Relaxed structures from a DFT study of interstitial H near the interface of SiO2 on the polar faces of Al0.25Ga0.75N

They can include metastable forms and reference structures, such as a clean host or a free molecule. Learned potentials proposed many of the starting structures, and made any amorphous part.

A periodic cell (Al20Ga59H7N75O73Si33, charge +1), relaxed in r2SCAN:
267
Lattice="11.4786 0 0 -0.4415 11.4701 0 0.8757 -0.6175 24.9292" pbc="T T T"
N 2.268 8.841 0.407
N 8.534 7.158 0.467
N 4.634 11.129 0.567
N 9.405 4.154 0.674
N 6.267 4.837 0.704
N 3.264 5.672 0.688
N 0.175 6.436 0.688
N 1.024 3.384 0.842
N 10.748 9.564 0.837
N 7.803 10.364 0.799
N 1.881 0.412 0.854
N 10.378 1.133 0.914
N 7.24 1.89 0.86
N 4.134 2.704 0.949
N 5.423 7.902 0.856
Ga 4.005 9.405 1.091
Ga 8.037 5.394 1.249
Ga 10.328 7.704 1.234
Ga 7.376 8.55 1.228
Ga 3.732 0.871 1.32
Ga 11.154 4.696 1.333
Al 4.99 6.012 1.307
Ga 1.926 7.02 1.255
Al 1.036 10.072 1.282
Ga 6.803 0.086 1.362
Ga 9.024 2.392 1.403
Ga 2.764 3.95 1.436
Al 9.496 10.87 1.436
Al 0.591 1.651 1.455
Ga 5.921 3.136 1.499
Al 5.404 7.998 2.964
N 4.071 9.271 3.121
N 8.031 5.454 3.236
N 5 6.19 3.205
N 1.984 7.017 3.243
N 10.276 7.721 3.211
N 7.184 8.496 3.185
N 1.099 9.985 3.195
N 6.779 0.084 3.304
N 3.727 0.859 3.288
N 0.627 1.644 3.318
N 8.978 2.408 3.346
N 11.172 4.693 3.28
N 9.44 10.794 3.307
N 5.914 3.208 3.41
N 2.808 4 3.364
Ga 1.949 0.331 3.886
Ga 10.326 1.125 3.938
Ga 9.396 4.212 3.929
Al 6.323 4.981 3.926
Al 3.266 5.754 3.913
Ga 0.169 6.482 3.879
Ga 8.512 7.222 3.896
Al 2.387 8.765 3.872
Ga 10.783 9.504 3.87
Ga 7.66 10.273 3.929
Ga 4.577 11.024 3.919
Ga 7.217 1.877 3.977
Ga 4.125 2.657 3.957
Ga 1.029 3.436 3.954
H 5.528 7.906 5.053
N 1.944 0.342 5.828
N 6.325 4.979 5.822
N 3.251 5.76 5.814
N 0.2 6.455 5.849
N 8.529 7.253 5.849
N 2.423 8.745 5.801
N 10.783 9.515 5.816
N 10.325 1.115 5.868
N 7.198 1.834 5.908
N 4.121 2.653 5.891
N 0.998 3.447 5.882
N 9.445 4.221 5.875
N 7.63 10.301 5.881
N 4.604 11.002 5.883
N 5.436 8.014 6.055
Al 1.942 6.988 6.432
Al 6.772 0.084 6.501
Ga 3.703 0.846 6.492
Ga 0.622 1.625 6.487
Ga 8.988 2.401 6.471
Ga 5.907 3.181 6.503
Ga 2.782 3.959 6.47
Al 11.189 4.702 6.465
Ga 8.085 5.467 6.534
Ga 10.32 7.744 6.472
Al 4.113 9.289 6.516
Ga 1.062 10.035 6.47
Ga 9.444 10.787 6.465
Ga 5.003 6.181 6.598
Ga 7.25 8.522 6.59
N 11.192 4.674 8.347
N 1.943 6.965 8.329
N 6.769 0.106 8.394
N 3.683 0.889 8.442
N 0.66 1.579 8.426
N 8.986 2.387 8.386
N 2.818 3.924 8.402
N 10.289 7.774 8.418
N 4.179 9.241 8.411
N 1.078 10.095 8.433
N 9.448 10.77 8.397
N 5.876 3.23 8.454
N 8.042 5.45 8.484
N 7.157 8.487 8.524
N 5.063 6.235 8.558
Ga 10.32 1.105 8.994
Ga 7.218 1.91 9.044
Al 4.124 2.68 8.96
Ga 9.427 4.168 9.036
Ga 0.134 6.468 8.963
Ga 2.38 8.757 8.96
Ga 7.674 10.296 9.046
Al 1.968 0.372 9.07
Ga 1.038 3.393 9.053
Ga 3.266 5.684 9.078
Ga 8.538 7.238 9.147
Ga 10.789 9.542 9.101
Ga 4.569 11.054 9.065
Al 6.334 4.945 9.173
Al 5.431 8.012 9.196
N 4.095 2.734 10.793
N 10.311 1.122 10.894
N 9.442 4.106 10.943
N 0.163 6.492 10.883
N 2.366 8.684 10.89
N 2.005 0.396 11.016
N 7.264 1.918 10.992
N 0.999 3.311 10.995
N 7.707 10.298 10.955
N 4.543 11.031 11.043
N 6.327 4.931 11.123
N 3.202 5.723 11.055
N 8.552 7.244 11.081
N 10.839 9.585 11.097
Al 1.877 6.955 11.25
N 5.352 8.082 11.175
Ga 3.816 1.012 11.548
Ga 11.205 4.674 11.538
Ga 6.804 0.119 11.554
Al 0.56 1.542 11.581
Al 9.031 2.371 11.577
Ga 5.827 3.082 11.602
Ga 1.19 10.062 11.615
Ga 9.448 10.838 11.577
Ga 2.753 3.888 11.678
Ga 8.172 5.406 11.689
Ga 7.231 8.543 11.717
Al 3.951 9.344 11.685
Ga 4.983 6.214 11.827
Ga 10.347 7.746 11.772
O 5.064 1.956 13.04
O 2.666 9.786 13.121
O 11.722 0.946 13.195
H 2.797 3.759 13.194
O 6.957 -0.058 13.322
O 9.322 2.13 13.267
O 11.404 5.142 13.275
H 10.575 7.866 13.282
O 8.707 5.242 13.397
O 7.536 8.913 13.483
O 4.992 6.02 13.647
O 9.1 11.033 13.755
Si 10.307 1.08 13.981
Si 7.512 10.409 14.068
Si 10.098 5.233 14.206
O 3.256 7.694 14.57
Si 5.202 2.264 14.653
Si 3.007 9.281 14.682
O 6.385 3.401 14.757
O 4.415 10.019 14.9
Si 4.122 6.362 14.962
O 3.731 2.721 15.144
O 10.162 3.997 15.237
O 2.98 5.235 15.247
O 10.104 6.552 15.182
O 10.63 1.452 15.517
O 5.598 1.006 15.573
O 6.928 10.476 15.587
O 1.153 3.229 15.694
Si 2.685 3.748 15.824
O 1.906 9.548 15.832
O 7.745 5.6 15.881
Si 5.374 10.905 15.859
Si 11.069 2.949 16.031
Si 7.113 4.084 16.051
O 5.013 6.615 16.333
Si 8.944 6.673 16.284
O 8.64 8.272 16.517
O 10.929 9.657 16.638
O 8.123 3.022 16.738
O 5.9 4.291 17.113
Si 0.971 9.389 17.165
Si 9.482 9.397 17.345
O 4.864 10.549 17.342
O 2.979 3.776 17.391
O 10.612 3.063 17.594
O 8.63 10.754 17.626
Si 5.566 5.782 17.65
O 9.453 6.179 17.743
O 1.072 7.923 17.896
Si 9.05 2.974 18.078
O 1.435 10.522 18.251
O 6.898 6.292 18.477
Si 3.122 4.609 18.744
O 4.372 5.646 18.722
O 9.889 8.915 18.846
O 8.855 1.596 18.878
Si 8.403 5.784 18.914
Si 4.925 11 18.892
Si 8.47 0.04 18.951
O 1.81 5.53 18.969
O 4.482 0.88 19.107
O 8.552 4.172 19.069
O 6.896 -0.09 19.151
Si 1.369 7.057 19.259
Si 1.687 -0.378 19.771
O 3.39 3.434 19.809
O 4.454 9.712 19.784
O 2.096 1.175 19.965
O 2.587 7.807 20.013
Si 3.579 1.853 20.058
O 11.558 6.889 20.25
Si 9.952 9.845 20.183
O 11.196 10.864 20.208
O 8.872 6.506 20.28
O 8.656 10.789 20.264
Si 3.268 9.096 20.704
O 2.16 10.268 20.822
Si 10.168 7.128 21.026
O 10.021 8.715 21.322
O 4.34 1.895 21.484
O 5.773 -0.277 22.062
O 3.649 8.632 22.232
O 10.098 6.447 22.535
Si 5.241 1.148 22.563
O 5.36 4.156 23.222
O 1.511 7.333 23.229
O 6.461 1.897 23.344
O 11.488 4.273 23.277
O 2.757 4.734 23.273
O 10.19 1.913 23.377
O 8.787 4.113 23.356
O 6.117 8.666 23.396
O 8.245 -0.552 23.492
O 1.559 0.91 23.495
O 7.4 6.268 23.474
Si 2.662 8.398 23.512
Ga 6.051 10.444 23.52
Ga 1.189 5.58 23.65
O 4.719 6.584 23.597
O 8.748 8.325 23.581
O 1.994 9.885 23.638
O 10.376 10.351 23.577
O 4.137 0.662 23.725
Ga 7.037 3.663 23.685
Si 8.98 6.733 23.661
Si 10.212 3.46 23.78
Si 4.204 5.047 23.814
Ga 11.294 0.6 23.856
Si 6.158 7.22 23.945
Si 8.899 9.873 23.948
Si 2.721 -0.041 24.018
H 1.93 2.748 24.746
H 11.569 9.038 24.744
H 8.083 1.244 24.763
H 5.089 2.122 24.863

A periodic cell (Al20Ga59H7N75O73Si33, charge +1), relaxed in r2SCAN:
267
Lattice="11.4786 0 0 -0.4415 11.4701 0 0.8757 -0.6175 24.9292" pbc="T T T"
N 2.3 8.823 0.442
N 8.496 7.15 0.48
N 4.616 11.047 0.571
N 9.404 4.138 0.686
N 6.239 4.881 0.746
N 3.293 5.704 0.718
N 0.16 6.43 0.701
N 5.416 7.915 0.673
N 1.035 3.382 0.844
N 10.76 9.543 0.835
N 1.879 0.403 0.86
N 10.377 1.122 0.924
N 7.225 1.896 0.862
N 4.132 2.684 0.948
N 7.784 10.305 0.85
Ga 8.031 5.385 1.244
Ga 10.294 7.694 1.218
Ga 4.092 9.286 1.199
Ga 6.782 0.077 1.312
Ga 3.742 0.836 1.294
Ga 11.155 4.685 1.332
Ga 1.919 7.019 1.257
Ga 7.216 8.483 1.263
Al 1.057 10.053 1.267
Al 0.597 1.645 1.447
Ga 9.015 2.376 1.4
Ga 2.785 3.963 1.42
Al 5.017 6.16 1.367
Al 9.499 10.842 1.406
Ga 5.907 3.159 1.492
N 8.04 5.436 3.243
N 10.28 7.712 3.207
N 7.159 8.448 3.231
N 4.111 9.219 3.215
N 1.107 9.977 3.193
N 6.773 0.077 3.282
N 3.729 0.848 3.278
N 0.63 1.637 3.317
N 11.172 4.68 3.283
N 5.009 6.212 3.275
N 1.975 7.006 3.252
N 9.455 10.78 3.293
N 8.976 2.389 3.353
N 5.91 3.199 3.41
N 2.81 3.991 3.358
Al 5.421 7.98 3.846
Ga 10.796 9.489 3.847
Ga 7.659 10.229 3.758
Ga 1.953 0.321 3.869
Ga 10.336 1.114 3.916
Ga 4.12 2.647 3.939
Ga 1.035 3.43 3.941
Ga 9.398 4.198 3.918
Al 6.322 4.971 3.913
Al 3.263 5.742 3.9
Ga 0.17 6.471 3.866
Ga 8.528 7.205 3.874
Al 2.387 8.753 3.872
Ga 4.57 11.014 3.904
Ga 7.204 1.869 3.953
H 8.365 -0.064 5.51
N 1.933 0.339 5.82
N 6.333 4.983 5.814
N 3.242 5.761 5.807
N 0.193 6.446 5.846
N 8.537 7.268 5.839
N 5.434 8.05 5.772
N 2.419 8.733 5.805
N 10.814 9.492 5.806
N 7.661 10.453 5.813
N 10.32 1.098 5.866
N 7.189 1.83 5.905
N 4.118 2.652 5.883
N 1 3.445 5.876
N 9.447 4.214 5.872
N 4.575 11.01 5.884
Al 1.934 6.982 6.422
Al 6.66 0.133 6.546
Ga 3.68 0.853 6.485
Ga 0.627 1.632 6.477
Ga 8.985 2.403 6.47
Ga 5.896 3.199 6.489
Ga 2.786 3.963 6.458
Al 11.191 4.696 6.457
Ga 8.089 5.457 6.519
Ga 5.009 6.242 6.506
Ga 10.33 7.734 6.47
Ga 7.162 8.414 6.527
Al 4.137 9.259 6.46
Ga 1.093 10.026 6.465
Ga 9.585 10.764 6.521
N 11.191 4.673 8.341
N 1.937 6.967 8.321
N 6.754 0.115 8.408
N 3.676 0.893 8.438
N 0.657 1.581 8.42
N 8.982 2.388 8.383
N 5.873 3.236 8.442
N 2.818 3.927 8.392
N 10.292 7.779 8.414
N 7.147 8.506 8.449
N 4.184 9.239 8.372
N 1.079 10.099 8.431
N 9.461 10.768 8.416
N 8.044 5.457 8.468
N 5.07 6.26 8.497
Ga 2.387 8.758 8.939
Ga 10.322 1.118 9
Ga 7.213 1.927 9.047
Al 4.122 2.684 8.951
Ga 1.041 3.398 9.047
Ga 9.428 4.173 9.029
Ga 3.278 5.694 9.042
Ga 0.134 6.465 8.956
Ga 7.67 10.302 9.022
Al 1.965 0.376 9.07
Al 6.328 4.96 9.141
Ga 8.537 7.246 9.117
Ga 10.805 9.533 9.121
Ga 4.547 11.048 9.062
Al 5.423 8.019 9.164
N 4.095 2.737 10.784
N 10.308 1.125 10.895
N 9.44 4.11 10.935
N 0.162 6.497 10.877
N 2.369 8.691 10.872
N 7.705 10.299 10.929
N 2.003 0.399 11.015
N 7.261 1.925 10.989
N 1 3.315 10.989
N 3.21 5.73 11.022
N 8.543 7.254 11.049
N 4.536 11.032 11.036
N 6.324 4.94 11.098
N 5.353 8.088 11.146
N 10.843 9.587 11.106
Al 1.882 6.959 11.221
Ga 6.801 0.121 11.537
Ga 3.816 1.02 11.547
Ga 11.206 4.678 11.534
Al 0.561 1.546 11.58
Al 9.029 2.378 11.575
Ga 5.823 3.092 11.593
Ga 1.197 10.064 11.62
Ga 9.444 10.84 11.578
Ga 2.756 3.899 11.663
Ga 8.168 5.414 11.67
Ga 7.226 8.548 11.699
Al 3.95 9.344 11.677
Ga 4.982 6.22 11.809
Ga 10.339 7.744 11.764
O 5.06 1.965 13.033
O 2.661 9.778 13.116
O 11.72 0.949 13.192
H 2.807 3.79 13.18
O 6.954 -0.058 13.303
O 9.317 2.133 13.263
O 11.403 5.146 13.268
H 10.53 7.853 13.279
O 8.709 5.264 13.377
O 7.532 8.917 13.464
O 4.991 6.032 13.628
O 9.095 11.036 13.739
Si 10.305 1.084 13.978
Si 7.505 10.41 14.057
Si 10.096 5.239 14.198
Si 5.199 2.272 14.649
O 3.265 7.7 14.572
Si 3.003 9.284 14.686
O 6.383 3.409 14.752
O 4.404 10.037 14.897
Si 4.131 6.365 14.955
O 3.727 2.724 15.141
O 10.154 3.994 15.218
O 2.989 5.237 15.239
O 10.108 6.551 15.181
O 10.63 1.456 15.511
O 5.604 1.014 15.565
O 6.921 10.477 15.574
O 1.151 3.24 15.685
Si 2.684 3.755 15.825
O 1.902 9.546 15.834
O 7.753 5.596 15.876
Si 5.37 10.914 15.86
Si 11.066 2.956 16.023
Si 7.116 4.083 16.051
O 5.027 6.612 16.322
Si 8.948 6.671 16.287
O 8.643 8.27 16.515
O 10.93 9.656 16.645
O 8.123 3.017 16.733
O 5.904 4.291 17.112
Si 0.972 9.391 17.175
O 4.864 10.56 17.344
O 2.972 3.785 17.392
Si 9.481 9.394 17.35
O 10.611 3.073 17.584
Si 5.573 5.784 17.648
O 8.625 10.749 17.625
O 9.458 6.178 17.744
O 1.077 7.927 17.908
Si 9.052 2.974 18.076
O 1.436 10.529 18.254
O 6.906 6.293 18.472
Si 3.126 4.613 18.749
O 4.375 5.651 18.715
Si 5.366 -0.462 18.899
O 8.866 1.593 18.871
Si 8.41 5.785 18.918
O 9.886 8.913 18.851
Si 8.471 0.039 18.952
O 1.817 5.535 18.982
O 6.897 -0.082 19.148
O 4.486 0.889 19.114
O 8.552 4.171 19.064
Si 1.374 7.062 19.275
Si 1.687 -0.37 19.776
O 3.402 3.438 19.811
O 4.448 9.722 19.786
O 2.098 1.182 19.971
O 2.591 7.814 20.026
Si 3.584 1.857 20.075
Si 9.951 9.842 20.189
O 11.193 10.866 20.206
O 8.882 6.503 20.283
O 11.561 6.891 20.262
O 8.656 10.788 20.265
Si 3.268 9.108 20.716
O 2.155 10.277 20.829
Si 10.172 7.126 21.044
O 10.026 8.716 21.33
O 4.341 1.892 21.502
O 5.799 -0.261 22.063
O 3.651 8.661 22.242
O 10.104 6.444 22.55
Si 5.254 1.15 22.582
O 6.158 8.619 23.142
O 5.349 4.164 23.236
O 1.556 7.3 23.238
O 11.485 4.257 23.285
O 2.752 4.681 23.343
O 6.453 1.92 23.371
O 10.19 1.897 23.385
O 8.786 4.101 23.39
O 7.396 6.231 23.386
O 1.553 0.869 23.491
O 4.676 6.592 23.529
Si 2.701 8.368 23.54
Ga 6.016 10.357 23.497
O 8.203 -0.582 23.58
O 8.734 8.303 23.585
O 10.343 10.33 23.635
O 4.14 0.631 23.728
Ga 7.022 3.702 23.716
Ga 1.192 5.559 23.666
Si 8.958 6.711 23.662
O 1.998 9.847 23.678
Si 10.212 3.444 23.794
Si 4.203 5.058 23.841
Si 6.147 7.217 23.819
Ga 11.287 0.58 23.864
Si 2.722 -0.069 24.023
Si 8.867 9.834 23.997
H 1.941 2.757 24.747
H 11.587 9.013 24.742
H 8.066 1.261 24.764
H 5.102 2.113 24.863

A periodic cell (Al20Ga59H7N75O73Si33, charge +1), relaxed in r2SCAN:
267
Lattice="11.4786 0 0 -0.4415 11.4701 0 0.8757 -0.6175 24.9292" pbc="T T T"
N 2.267 8.824 0.402
N 8.489 7.163 0.475
N 5.431 7.903 0.643
N 4.62 11.045 0.636
N 9.403 4.152 0.679
N 6.241 4.891 0.737
N 3.285 5.722 0.717
N 0.147 6.437 0.69
N 1.84 0.401 0.825
N 7.236 1.935 0.83
N 1.028 3.387 0.842
N 10.751 9.552 0.837
N 7.821 10.291 0.818
N 10.367 1.12 0.911
N 4.131 2.738 0.907
Ga 3.686 0.907 1.145
Ga 4.062 9.215 1.089
Ga 6.877 0.103 1.21
Ga 10.285 7.702 1.228
Ga 11.149 4.695 1.336
Ga 8.03 5.399 1.252
Ga 1.898 7.017 1.259
Ga 7.223 8.495 1.293
Al 1.042 10.056 1.271
Ga 9.025 2.395 1.404
Ga 2.771 3.986 1.428
Al 5.016 6.161 1.369
Al 9.498 10.845 1.442
Al 0.58 1.652 1.45
Ga 5.909 3.174 1.495
N 4.092 9.175 3.135
N 6.806 0.096 3.224
N 3.699 0.881 3.198
N 8.035 5.449 3.24
N 1.968 7.013 3.249
N 10.273 7.722 3.208
N 7.155 8.486 3.245
N 1.105 9.986 3.188
Ga 4.568 11.005 3.192
N 0.628 1.641 3.314
N 8.974 2.4 3.347
N 11.17 4.688 3.282
N 5.007 6.217 3.272
N 9.443 10.794 3.311
N 5.91 3.201 3.405
N 2.809 3.994 3.359
Ga 1.951 0.326 3.872
Ga 10.327 1.123 3.938
Ga 4.126 2.654 3.94
Ga 9.393 4.21 3.928
Al 6.322 4.976 3.923
Al 3.261 5.749 3.908
Ga 0.159 6.48 3.878
Ga 8.516 7.222 3.896
Al 5.43 7.981 3.862
Al 2.373 8.758 3.876
Ga 10.782 9.499 3.868
Ga 7.66 10.269 3.916
Ga 7.209 1.874 3.967
Ga 1.03 3.434 3.951
H 4.649 11.19 5.114
N 1.952 0.349 5.819
N 6.329 4.977 5.818
N 3.238 5.766 5.809
N 0.19 6.46 5.849
N 8.526 7.258 5.849
N 5.415 8.042 5.774
N 2.419 8.752 5.802
N 10.787 9.52 5.813
N 10.325 1.118 5.869
N 7.197 1.84 5.904
N 4.119 2.653 5.88
N 1 3.45 5.88
N 9.447 4.223 5.873
N 7.625 10.324 5.875
N 4.613 11.04 6.114
Al 1.931 6.991 6.427
Ga 0.618 1.631 6.486
Ga 8.993 2.411 6.468
Ga 5.903 3.193 6.504
Ga 2.784 3.973 6.465
Al 11.19 4.706 6.462
Ga 8.085 5.472 6.527
Ga 5.016 6.25 6.512
Ga 10.31 7.751 6.471
Ga 7.181 8.516 6.511
Al 4.137 9.222 6.502
Ga 1.066 10.041 6.471
Ga 9.446 10.785 6.462
Al 6.837 0.116 6.573
Ga 3.656 0.898 6.557
N 11.195 4.679 8.344
N 1.939 6.976 8.323
N 6.788 0.121 8.441
N 0.661 1.584 8.426
N 8.987 2.394 8.385
N 2.822 3.93 8.398
N 10.289 7.783 8.416
N 4.186 9.239 8.398
N 1.082 10.108 8.433
N 9.452 10.775 8.395
N 3.674 0.907 8.484
N 5.874 3.235 8.455
N 8.045 5.454 8.476
N 5.069 6.258 8.505
N 7.143 8.493 8.474
Ga 10.319 1.111 8.996
Al 4.126 2.698 8.98
Ga 9.43 4.177 9.033
Ga 3.279 5.7 9.049
Ga 0.132 6.474 8.958
Ga 2.384 8.766 8.951
Ga 7.683 10.284 9.045
Al 1.961 0.38 9.091
Ga 7.224 1.931 9.066
Ga 1.041 3.401 9.053
Al 6.331 4.962 9.149
Ga 8.528 7.25 9.121
Ga 10.792 9.548 9.099
Ga 4.573 11.056 9.07
Al 5.435 8.015 9.18
N 4.098 2.747 10.809
N 10.312 1.128 10.897
N 9.445 4.112 10.941
N 0.166 6.499 10.879
N 2.371 8.694 10.881
N 2.005 0.402 11.031
N 7.267 1.931 11.008
N 1.004 3.318 10.995
N 3.212 5.734 11.031
N 7.712 10.297 10.954
N 4.545 11.036 11.046
N 6.328 4.944 11.107
N 8.549 7.254 11.06
N 10.844 9.591 11.096
Al 1.884 6.962 11.228
N 5.356 8.088 11.165
Ga 11.209 4.682 11.536
Ga 6.81 0.123 11.551
Ga 3.821 1.021 11.555
Al 0.561 1.55 11.588
Al 9.036 2.381 11.584
Ga 5.831 3.098 11.61
Ga 1.194 10.064 11.618
Ga 9.451 10.842 11.578
Ga 2.755 3.906 11.678
Ga 8.174 5.417 11.677
Ga 7.233 8.545 11.716
Al 3.956 9.347 11.683
Ga 4.985 6.222 11.819
Ga 10.344 7.75 11.761
O 5.068 1.963 13.046
O 2.678 9.774 13.123
O 11.722 0.951 13.2
H 2.794 3.803 13.197
O 6.956 -0.062 13.32
O 9.323 2.135 13.273
O 11.405 5.147 13.274
H 10.553 7.864 13.275
O 8.709 5.255 13.388
O 7.536 8.913 13.484
O 4.991 6.018 13.64
O 9.1 11.037 13.757
Si 10.308 1.083 13.987
Si 7.512 10.408 14.069
Si 10.098 5.238 14.203
O 3.275 7.695 14.589
Si 5.207 2.268 14.659
Si 3.013 9.279 14.69
O 6.391 3.405 14.765
O 4.411 10.031 14.919
Si 4.139 6.36 14.969
O 3.734 2.721 15.149
O 10.164 3.999 15.233
O 10.108 6.553 15.185
O 2.998 5.236 15.27
O 10.635 1.457 15.521
O 5.61 1.014 15.579
O 6.93 10.478 15.589
O 1.159 3.239 15.701
Si 2.694 3.748 15.839
O 1.9 9.542 15.828
O 7.759 5.589 15.891
Si 5.38 10.914 15.87
Si 11.073 2.956 16.032
Si 7.125 4.075 16.062
O 5.041 6.608 16.334
Si 8.953 6.667 16.293
O 8.64 8.265 16.525
O 10.927 9.653 16.646
O 8.132 3.009 16.747
O 5.916 4.283 17.128
Si 0.972 9.386 17.166
O 2.988 3.762 17.408
Si 9.48 9.39 17.354
O 4.877 10.57 17.36
O 10.621 3.069 17.595
O 8.628 10.745 17.639
Si 5.585 5.779 17.657
O 9.467 6.176 17.751
O 1.075 7.921 17.902
Si 9.063 2.968 18.087
O 1.441 10.524 18.244
O 6.915 6.288 18.487
O 4.386 5.645 18.724
Si 3.14 4.606 18.755
Si 5.378 -0.457 18.912
O 8.88 1.589 18.889
Si 8.421 5.78 18.925
O 9.888 8.905 18.852
Si 8.481 0.037 18.967
O 1.829 5.53 18.974
O 4.499 0.893 19.143
O 8.564 4.167 19.075
O 6.907 -0.078 19.174
Si 1.379 7.055 19.264
Si 1.687 -0.368 19.76
O 3.414 3.441 19.833
O 4.46 9.721 19.794
O 2.091 1.187 19.949
O 2.592 7.817 20.015
Si 3.575 1.857 20.084
Si 9.962 9.834 20.188
O 11.196 10.867 20.194
O 8.893 6.497 20.293
O 11.573 6.873 20.257
O 8.662 10.775 20.28
Si 3.266 9.11 20.705
O 2.161 10.287 20.816
Si 10.189 7.117 21.043
O 10.054 8.708 21.327
O 4.287 1.871 21.539
O 5.793 -0.256 22.054
O 3.637 8.662 22.237
Si 5.241 1.148 22.59
O 10.123 6.441 22.556
O 6.143 8.611 23.138
O 1.526 7.293 23.204
O 5.334 4.141 23.252
O 11.486 4.241 23.271
O 2.743 4.688 23.346
O 1.544 0.887 23.448
O 6.446 1.915 23.366
O 10.171 1.895 23.386
O 8.783 4.096 23.376
O 7.41 6.222 23.355
O 4.691 6.578 23.506
O 8.722 8.302 23.543
Si 2.656 8.371 23.509
Ga 6.034 10.346 23.454
O 1.948 9.846 23.635
O 10.347 10.34 23.57
O 7.761 10.883 23.619
Ga 7.022 3.711 23.712
Ga 1.173 5.557 23.657
Si 8.966 6.714 23.655
O 4.145 0.583 23.755
Si 10.207 3.444 23.789
Si 4.195 5.058 23.841
Si 6.163 7.196 23.794
Ga 11.281 0.585 23.852
Si 2.681 -0.078 23.989
Si 8.896 9.821 23.975
H 8.089 1.336 24.733
H 1.934 2.768 24.745
H 11.572 9.029 24.745
H 5.117 2.229 24.827
